Relaxed structures from a DFT study of the etch step (*O)2ZrF2 + H2O(g) → (*O)ZrF2(OH)···*OH (H2O adding across the Zr-O back bond; once the site has reacted with 1 HF; Zr in place of the reacting Si atom; the site also has a dative bond to *OH) on α-cristobalite SiO2(101) with 4.9 single silanols per nm²

They can include metastable forms, forms that only their symmetry keeps from distorting, and reference structures, such as a clean host or a free molecule. Many lattices were held, and may come from another functional. Learned potentials proposed many of the starting structures, and made any amorphous part.

A slab (2 F, 18 H, 64 O, 31 Si and 1 Zr atoms), relaxed in r2SCAN+rVV10 with the first 40 atoms held:
116
Lattice="12.8567 0 0 -2.0524 12.6918 0 0 0 22.5" pbc="T T F"
H 7.08 2.814 6
H 3.353 5.987 6
H -0.375 9.16 6
H 8.755 12.333 6
H 1.73 0.184 6.474
H 10.859 3.357 6.474
H 7.132 6.53 6.474
H 3.405 9.703 6.474
O 5.86 1.102 7.332
O 2.133 4.275 7.332
O 11.262 7.448 7.332
O 7.535 10.621 7.332
Si 6.589 2.542 7.355
Si 2.862 5.715 7.355
Si -0.866 8.888 7.355
Si 8.264 12.061 7.355
Si 2.254 0.295 7.843
O 9.267 0.518 7.774
Si 11.383 3.467 7.843
O 5.539 3.691 7.774
Si 7.656 6.64 7.843
O 1.812 6.864 7.774
Si 3.929 9.813 7.843
O 10.941 10.037 7.774
O 0 2.816 7.898
O 9.129 5.989 7.898
O 5.402 9.162 7.898
O 1.675 12.335 7.898
Si 5.232 0.017 8.345
O 2.383 1.84 8.29
Si 1.505 3.19 8.345
O 11.512 5.013 8.29
Si 10.634 6.363 8.345
O 7.785 8.186 8.29
Si 6.907 9.536 8.345
O 4.058 11.358 8.29
O 7.806 2.577 8.414
O 4.078 5.75 8.414
O 0.351 8.923 8.414
O 9.481 12.096 8.414
Si 9.105 1.714 8.856
O 10.407 2.669 8.865
Si 5.377 4.896 8.851
O 6.679 5.851 8.864
Si 1.645 8.062 8.853
O 2.952 9.02 8.866
Si 10.781 11.239 8.853
O -0.767 12.19 8.864
O 5.273 0.627 9.846
O 1.57 3.872 9.801
O 10.652 7.005 9.824
O 6.922 10.159 9.836
O 8.904 1.093 10.343
O 1.414 7.479 10.337
O 5.184 4.325 10.351
O 10.577 10.69 10.354
H 5.543 11.963 11.054
O 0.164 2.172 11.169
Si 0.892 3.612 11.235
Si 4.588 0.441 11.294
O 9.09 5.492 11.291
Si 9.998 6.83 11.29
Si 6.336 9.903 11.313
O 5.464 8.551 11.359
O 1.918 11.665 11.419
O 3.522 1.624 11.555
O -0.164 4.78 11.561
O 9.079 8.104 11.628
O 5.391 11.224 11.666
Si 9.476 1.449 11.845
Si 5.686 4.518 11.881
Si 1.932 7.634 11.864
Si -1.729 10.914 11.864
O 10.943 0.795 12.029
O 9.64 3.051 11.982
O 3.41 6.998 11.988
O -0.259 10.271 12.002
O 7.15 3.852 12.074
O -1.573 12.481 12.228
Si 12.482 1.154 12.317
Si 8.691 4.313 12.329
O 5.788 6.072 12.303
O 2.071 9.186 12.285
O 5.774 0.63 12.44
H 6.231 1.489 12.414
O 2.049 3.656 12.37
O 11.174 6.759 12.394
Si 4.91 7.428 12.413
O 7.484 9.954 12.427
Si 1.261 10.571 12.441
Si 3.332 2.749 12.724
Si -0.382 5.87 12.746
O 4.666 3.664 12.814
O 0.909 6.845 12.834
Si 8.85 9.172 12.831
O 8.452 0.85 12.907
O 10.099 10.195 12.872
O -0.182 1.876 13.768
O 8.825 4.773 13.87
O 5.054 7.997 13.918
Zr 5.285 12.201 13.901
F 4.023 10.635 13.985
O 1.323 11.158 13.95
O 2.972 2.039 14.141
O -0.709 5.113 14.143
H 4.643 8.859 14.101
H 0.69 1.77 14.175
H -0.44 4.189 14.227
H 9.695 5.024 14.207
O 8.706 8.472 14.272
H 3.491 1.283 14.437
H 2.174 10.978 14.379
H 7.823 8.371 14.639
F 6.669 11.285 14.847
O 6.521 0.627 15.244
H 6.579 1.473 15.69

A slab (2 F, 18 H, 64 O, 31 Si and 1 Zr atoms), relaxed in r2SCAN+rVV10 with the first 40 atoms held:
116
Lattice="12.8567 0 0 -2.0524 12.6918 0 0 0 22.5" pbc="T T F"
H 7.08 2.814 6
H 3.353 5.987 6
H -0.375 9.16 6
H 8.755 12.333 6
H 1.73 0.184 6.474
H 10.859 3.357 6.474
H 7.132 6.53 6.474
H 3.405 9.703 6.474
O 5.86 1.102 7.332
O 2.133 4.275 7.332
O 11.262 7.448 7.332
O 7.535 10.621 7.332
Si 6.589 2.542 7.355
Si 2.862 5.715 7.355
Si -0.866 8.888 7.355
Si 8.264 12.061 7.355
Si 2.254 0.294 7.843
O 9.266 0.518 7.774
Si 11.383 3.467 7.843
O 5.539 3.691 7.774
Si 7.656 6.64 7.843
O 1.812 6.864 7.774
Si 3.929 9.813 7.843
O 10.942 10.037 7.774
O 0 2.816 7.898
O 9.129 5.989 7.898
O 5.402 9.162 7.898
O 1.675 12.335 7.898
Si 5.232 0.017 8.345
O 2.383 1.84 8.29
Si 1.505 3.19 8.345
O 11.512 5.013 8.29
Si 10.634 6.363 8.345
O 7.785 8.186 8.29
Si 6.907 9.536 8.345
O 4.058 11.358 8.29
O 7.806 2.577 8.414
O 4.078 5.75 8.414
O 0.351 8.923 8.414
O 9.48 12.096 8.414
Si 5.38 4.897 8.848
Si 9.101 1.713 8.855
O 10.408 2.662 8.866
O 6.678 5.855 8.864
Si 1.647 8.063 8.852
O 2.952 9.022 8.866
Si 10.78 11.238 8.853
O -0.769 12.192 8.867
O 5.262 0.64 9.838
O 1.571 3.831 9.825
O 10.664 7.025 9.815
O 6.939 10.172 9.831
O 8.858 1.088 10.334
O 5.207 4.321 10.346
O 1.433 7.468 10.334
O 10.579 10.682 10.352
H 5.561 11.984 11.057
Si 4.61 0.467 11.302
O 0.18 2.177 11.278
Si 0.937 3.603 11.288
O 9.172 5.45 11.263
Si 10.026 6.821 11.282
O 5.478 8.576 11.345
Si 6.358 9.921 11.311
O 1.935 11.696 11.452
O 3.55 1.651 11.58
O -0.099 4.791 11.609
O 9.063 8.059 11.639
O 5.419 11.243 11.669
Si 9.472 1.409 11.826
O 10.926 0.699 11.914
Si 5.744 4.54 11.861
Si 1.976 7.646 11.851
Si -1.717 10.884 11.861
O 9.684 3.006 11.976
O 7.203 3.859 12.045
O 3.451 7.003 11.978
O -0.235 10.266 11.977
O 2.114 9.204 12.238
Si 12.433 1.102 12.316
H 6.326 1.491 12.344
Si 8.752 4.286 12.31
O 5.856 6.099 12.252
O -1.59 12.447 12.259
O 5.838 0.652 12.395
O 2.094 3.631 12.426
O 11.216 6.785 12.373
Si 4.954 7.437 12.395
O 7.507 9.956 12.428
Si 1.281 10.57 12.436
Si 3.422 2.771 12.765
O 4.721 3.728 12.815
Si -0.339 5.913 12.757
O 0.955 6.88 12.842
Si 8.856 9.143 12.833
O 8.478 0.838 12.924
O 10.128 10.14 12.869
O 12.546 1.806 13.788
O 8.901 4.77 13.842
O 5.113 7.985 13.904
F 4.07 10.568 13.931
Zr 5.264 12.191 13.899
O 1.303 11.104 13.964
H 4.702 8.849 14.092
O 3.377 2.066 14.225
H 9.778 4.999 14.174
O -0.703 5.208 14.174
O 8.704 8.47 14.285
H 2.737 1.362 14.369
H -0.256 4.382 14.39
H 2.16 10.983 14.398
H 12.159 1.334 14.531
H 7.816 8.27 14.597
F 6.644 11.378 14.945
O 6.36 0.574 15.174
H 5.621 1.188 15.201
